Relaxed surfaces of Sr3BN3 (P4/mmm)

Miller indices refer to the conventional cell with roughly a = 3.8 Å, c = 8.6 Å. A slab's termination, or an adsorbate's site, needn't be the most stable one. Unless it was free, the lattice is the bulk crystal's, which may come from another functional.

A (110) slab (3 B, 9 N and 9 Sr atoms), relaxed in r2SCAN+rVV10:
21
Lattice="5.387 0 0 0 8.3598 0 0 0 20.787" pbc="T T F"
B 0 0 7.724
Sr 2.693 1.832 7.677
Sr 2.693 6.528 7.677
N 0 1.355 7.771
Sr 0 4.18 7.803
N 2.693 4.18 7.819
N 0 7.005 7.771
B 2.693 0 10.393
N 2.693 1.351 10.393
Sr 0 1.749 10.393
N 0 4.18 10.393
Sr 2.693 4.18 10.393
Sr 0 6.611 10.393
N 2.693 7.009 10.393
N 0 1.355 13.016
Sr 0 4.18 12.984
N 2.693 4.18 12.968
N 0 7.005 13.016
B 0 0 13.063
Sr 2.693 1.832 13.11
Sr 2.693 6.528 13.11

A (110) slab with O added as an adsorbate (3 B, 9 N, 1 O and 9 Sr atoms), relaxed in r2SCAN+rVV10 with the first 14 atoms held:
22
Lattice="5.387 0 0 0 8.3598 0 0 0 20.787" pbc="T T F"
Sr 2.693 1.832 6.427
Sr 2.693 6.528 6.427
B 0 0 6.474
N 0 1.355 6.521
N 0 7.005 6.521
Sr 0 4.18 6.553
N 2.693 4.18 6.569
B 2.693 0 9.143
N 2.693 1.351 9.143
Sr 0 1.749 9.143
N 0 4.18 9.143
Sr 2.693 4.18 9.143
Sr 0 6.611 9.143
N 2.693 7.009 9.143
N 2.676 4.173 11.471
N 5.372 1.339 11.8
Sr 0.055 4.177 11.77
N 5.372 6.986 11.807
B 5.372 8.343 11.848
Sr 2.676 1.859 11.95
Sr 2.676 6.486 11.959
O 2.407 4.172 12.943

A (110) slab with O added as an adsorbate (3 B, 9 N, 1 O and 9 Sr atoms, net moment 2 μB), relaxed in r2SCAN+rVV10 with the first 14 atoms held:
22
Lattice="5.387 0 0 0 8.3598 0 0 0 20.787" pbc="T T F"
Sr 2.693 1.832 6.427
Sr 2.693 6.528 6.427
B 0 0 6.474
N 0 1.355 6.521
N 0 7.005 6.521
Sr 0 4.18 6.553
N 2.693 4.18 6.569
B 2.693 0 9.143
N 2.693 1.351 9.143
Sr 0 1.749 9.143
N 0 4.18 9.143
Sr 2.693 4.18 9.143
Sr 0 6.611 9.143
N 2.693 7.009 9.143
N 5.136 7.603 11.481
N 0.102 1.673 11.738
Sr 0.11 4.136 11.705
N 2.785 4.274 11.685
Sr 2.781 6.779 11.811
Sr 2.915 1.744 11.906
B 0.459 0.316 12.145
O 1.562 0.081 12.964

A (110) slab with S added as an adsorbate (3 B, 9 N, 1 S and 9 Sr atoms), relaxed in r2SCAN+rVV10 with the first 14 atoms held:
22
Lattice="5.387 0 0 0 8.3598 0 0 0 20.787" pbc="T T F"
Sr 2.693 1.832 6.427
Sr 2.693 6.528 6.427
B 0 0 6.474
N 0 1.355 6.521
N 0 7.005 6.521
Sr 0 4.18 6.553
N 2.693 4.18 6.569
B 2.693 0 9.143
N 2.693 1.351 9.143
Sr 0 1.749 9.143
N 0 4.18 9.143
Sr 2.693 4.18 9.143
Sr 0 6.611 9.143
N 2.693 7.009 9.143
N 2.694 4.179 11.578
N 0 1.351 11.733
N 0 7.005 11.734
B 0 8.358 11.784
Sr 2.694 1.766 11.863
Sr 0.002 4.18 11.876
Sr 2.694 6.591 11.868
S 2.695 4.178 13.375
